Relaxed structures: P4/nbm BaAl2Te4(100) on P63/mmc WSe2(0001)

2 cells of BaAl2Te4(100) on 12 of WSe2(0001), with [001] along [11-20]; the film is strained by +0.3% and −1.8% in the plane and +0.8% along its normal. The learned potential PET-MAD placed the film on the substrate, for up to three pairs of terminations. DFT then relaxed up to 6 Å on each side of the interface, with the rest of the substrate held and the rest of the film rigid, and the same atoms of each slab alone.

The interface (20 Al, 10 Ba, 96 Se, 40 Te and 48 W atoms), relaxed in r2SCAN+rVV10:
214
Lattice="-6.5986 0 0 0 -17.1438 0 0 0 60.48" pbc="T T F"
Se -4.942 -16.198 6.928
Se -1.643 -16.198 6.928
Se -6.592 -13.341 6.928
Se -3.293 -13.341 6.928
Se -4.942 -10.484 6.928
Se -1.643 -10.484 6.928
Se -6.592 -7.626 6.928
Se -3.293 -7.626 6.928
Se -4.942 -4.769 6.928
Se -1.643 -4.769 6.928
Se -6.592 -1.912 6.928
Se -3.293 -1.912 6.928
W -6.595 -15.246 8.592
W -3.296 -15.246 8.592
W -4.945 -12.388 8.592
W -1.646 -12.388 8.592
W -6.595 -9.531 8.592
W -3.296 -9.531 8.592
W -4.945 -6.674 8.592
W -1.646 -6.674 8.592
W -6.595 -3.816 8.592
W -3.296 -3.816 8.592
W -4.945 -0.959 8.592
W -1.646 -0.959 8.592
Se -4.945 -16.198 10.252
Se -1.646 -16.198 10.252
Se -6.595 -13.341 10.252
Se -3.296 -13.341 10.252
Se -4.945 -10.484 10.252
Se -1.646 -10.484 10.252
Se -6.595 -7.627 10.252
Se -3.296 -7.627 10.252
Se -4.945 -4.769 10.252
Se -1.646 -4.769 10.252
Se -6.595 -1.912 10.252
Se -3.296 -1.912 10.252
Se -3.299 -15.239 13.568
Se 0 -15.239 13.568
Se -4.949 -12.382 13.568
Se -1.65 -12.382 13.568
Se -3.299 -9.524 13.568
Se 0 -9.524 13.568
Se -4.949 -6.667 13.568
Se -1.65 -6.667 13.568
Se -3.299 -3.81 13.568
Se 0 -3.81 13.568
Se -4.949 -0.952 13.568
Se -1.65 -0.952 13.568
W -4.949 -16.191 15.234
W -1.65 -16.191 15.234
W -3.299 -13.334 15.234
W 0 -13.334 15.234
W -4.949 -10.477 15.234
W -1.65 -10.477 15.234
W -3.299 -7.619 15.234
W 0 -7.619 15.234
W -4.949 -4.762 15.234
W -1.65 -4.762 15.234
W -3.299 -1.905 15.234
W 0 -1.905 15.234
Se -3.299 -15.239 16.901
Se 0 -15.239 16.901
Se -4.949 -12.382 16.901
Se -1.65 -12.382 16.901
Se -3.299 -9.524 16.901
Se 0 -9.524 16.901
Se -4.949 -6.667 16.901
Se -1.65 -6.667 16.901
Se -3.299 -3.81 16.901
Se 0 -3.81 16.901
Se -4.949 -0.952 16.901
Se -1.65 -0.952 16.901
Se -4.949 -16.191 20.11
Se -1.65 -16.191 20.11
Se -3.299 -13.334 20.11
Se 0 -13.334 20.11
Se -4.949 -10.477 20.11
Se -1.65 -10.477 20.11
Se -3.299 -7.619 20.11
Se 0 -7.619 20.11
Se -4.949 -4.762 20.11
Se -1.65 -4.762 20.11
Se -3.299 -1.905 20.11
Se 0 -1.905 20.11
W -3.299 -15.239 21.776
W 0 -15.239 21.776
W -4.949 -12.382 21.776
W -1.65 -12.382 21.776
W -3.299 -9.524 21.776
W 0 -9.524 21.776
W -4.949 -6.667 21.776
W -1.65 -6.667 21.776
W -3.299 -3.81 21.776
W 0 -3.81 21.776
W -4.949 -0.952 21.776
W -1.65 -0.952 21.776
Se -4.949 -16.191 23.442
Se -1.65 -16.191 23.442
Se -3.299 -13.334 23.442
Se 0 -13.334 23.442
Se -4.949 -10.477 23.442
Se -1.65 -10.477 23.442
Se -3.299 -7.619 23.442
Se 0 -7.619 23.442
Se -4.949 -4.762 23.442
Se -1.65 -4.762 23.442
Se -3.299 -1.905 23.442
Se 0 -1.905 23.442
Se -3.317 -15.236 26.72
Se -0.006 -15.236 26.718
Se -4.96 -12.37 26.73
Se -1.662 -12.377 26.726
Se -3.313 -9.523 26.739
Se -0.013 -9.522 26.741
Se -4.963 -6.676 26.732
Se -1.662 -6.673 26.741
Se -3.306 -3.813 26.718
Se -0.019 -3.813 26.717
Se -4.96 -0.952 26.715
Se -1.661 -0.949 26.709
W -4.961 -16.195 28.392
W -1.661 -16.187 28.376
W -3.313 -13.335 28.388
W -0.009 -13.336 28.386
W -4.962 -10.473 28.408
W -1.664 -10.477 28.403
W -3.313 -7.62 28.407
W -0.013 -7.621 28.41
W -4.963 -4.757 28.378
W -1.662 -4.761 28.396
W -3.307 -1.904 28.379
W -0.014 -1.904 28.379
Se -1.66 -12.396 30.047
Se -4.96 -0.966 30.043
Se -1.66 -0.94 30.039
Se -3.307 -15.241 30.054
Se -0.016 -15.241 30.052
Se -4.961 -12.387 30.067
Se -3.31 -9.525 30.075
Se -0.017 -9.528 30.075
Se -1.664 -6.661 30.077
Se -4.96 -6.646 30.054
Se -3.319 -3.806 30.051
Se -0.007 -3.804 30.053
Te -5.083 -16.63 33.477
Te -1.756 -11.043 33.465
Te -5.076 -8.106 33.463
Te -1.753 -2.51 33.463
Al -3.417 -1.003 34.822
Al -3.416 -9.576 34.856
Al -0.116 -9.576 34.884
Al -0.118 -1.004 34.859
Ba -3.414 -13.853 34.971
Ba -3.413 -5.3 34.966
Te -1.77 -16.7 36.306
Te -5.066 -11.031 36.33
Te -1.765 -8.121 36.331
Te -5.063 -2.457 36.3
Te -5.079 -15.31 37.747
Te -1.752 -12.415 37.75
Te -5.079 -6.738 37.747
Te -1.753 -3.844 37.747
Al -3.416 -13.863 39.192
Al -0.116 -13.863 39.19
Ba -3.417 -9.579 39.191
Al -3.416 -5.292 39.192
Al -0.116 -5.291 39.19
Ba -3.417 -1.007 39.191
Te -1.755 -15.308 40.639
Te -5.075 -12.418 40.64
Te -1.755 -6.737 40.639
Te -5.075 -3.846 40.64
Te -5.072 -16.704 42.046
Te -1.76 -11.022 42.046
Te -5.072 -8.132 42.046
Te -1.76 -2.45 42.046
Ba -3.415 -13.861 43.494
Al -3.416 -9.578 43.498
Al -0.118 -9.576 43.493
Ba -3.415 -5.29 43.494
Al -3.416 -1.006 43.498
Al -0.118 -1.004 43.493
Te -1.758 -16.705 44.944
Te -5.079 -11.021 44.944
Te -1.758 -8.133 44.944
Te -5.079 -2.45 44.944
Te -5.072 -15.307 46.349
Te -5.072 -6.735 46.349
Te -1.76 -12.418 46.351
Te -1.76 -3.846 46.351
Al -3.416 -13.863 47.8
Al -0.116 -13.863 47.798
Ba -3.417 -9.579 47.8
Al -3.416 -5.292 47.8
Al -0.116 -5.291 47.798
Ba -3.417 -1.007 47.8
Te -1.748 -15.318 49.236
Te -5.084 -12.408 49.236
Te -1.748 -6.747 49.236
Te -5.084 -3.836 49.236
Te -5.069 -16.716 50.696
Te -1.759 -11.011 50.697
Te -5.069 -8.144 50.696
Te -1.759 -2.439 50.697
Ba -3.417 -13.866 51.948
Ba -3.417 -5.294 51.948
Al -3.417 -9.576 52.195
Al -0.118 -9.574 52.18
Al -3.417 -1.004 52.195
Al -0.118 -1.002 52.18
Te -1.776 -16.651 53.576
Te -5.056 -11.07 53.576
Te -1.776 -8.079 53.576
Te -5.056 -2.498 53.576

The strained slab of P4/nbm BaAl2Te4(100) alone (20 Al, 10 Ba and 40 Te atoms), relaxed in r2SCAN+rVV10:
70
Lattice="-6.5986 0 0 0 -17.1438 0 0 0 33.6" pbc="T T F"
Te -5.067 -16.669 6.713
Te -1.764 -11.066 6.713
Te -5.067 -8.097 6.713
Te -1.764 -2.494 6.713
Al -3.416 -9.582 8.1
Al -0.116 -9.581 8.117
Al -3.416 -1.01 8.1
Al -0.116 -1.009 8.117
Ba -3.417 -13.867 8.312
Ba -3.416 -5.295 8.312
Te -1.764 -16.722 9.598
Te -5.068 -11.013 9.598
Te -1.764 -8.15 9.598
Te -5.068 -2.441 9.598
Te -5.082 -15.322 11.062
Te -1.75 -12.413 11.062
Te -5.082 -6.75 11.062
Te -1.75 -3.841 11.062
Al -3.417 -13.868 12.498
Al -0.116 -13.867 12.495
Ba -3.417 -9.583 12.497
Al -3.417 -5.296 12.498
Al -0.116 -5.295 12.495
Ba -3.417 -1.011 12.497
Te -1.755 -15.313 13.945
Te -5.075 -12.423 13.946
Te -1.755 -6.741 13.945
Te -5.075 -3.851 13.946
Te -5.072 -16.709 15.352
Te -1.76 -11.026 15.352
Te -5.072 -8.137 15.352
Te -1.76 -2.454 15.352
Ba -3.415 -13.866 16.8
Al -3.416 -9.582 16.804
Al -0.118 -9.58 16.799
Ba -3.415 -5.294 16.8
Al -3.416 -1.01 16.804
Al -0.118 -1.008 16.799
Te -5.079 -11.026 18.25
Te -5.079 -2.454 18.25
Te -1.758 -16.709 18.25
Te -1.758 -8.137 18.25
Te -5.072 -15.311 19.655
Te -1.76 -12.423 19.657
Te -5.072 -6.74 19.655
Te -1.76 -3.851 19.657
Al -3.417 -13.868 21.106
Al -0.116 -13.867 21.104
Ba -3.417 -9.583 21.105
Al -3.417 -5.296 21.106
Al -0.116 -5.295 21.104
Ba -3.417 -1.011 21.105
Te -1.748 -15.323 22.542
Te -5.084 -12.412 22.542
Te -1.748 -6.751 22.542
Te -5.084 -3.84 22.542
Te -5.07 -16.721 24.002
Te -1.759 -11.015 24.002
Te -5.07 -8.149 24.002
Te -1.759 -2.443 24.002
Ba -3.417 -13.87 25.254
Ba -3.417 -5.298 25.254
Al -3.417 -9.581 25.5
Al -0.118 -9.578 25.486
Al -3.417 -1.009 25.5
Al -0.118 -1.006 25.486
Te -1.776 -16.655 26.881
Te -5.056 -11.075 26.882
Te -1.776 -8.083 26.881
Te -5.056 -2.503 26.882
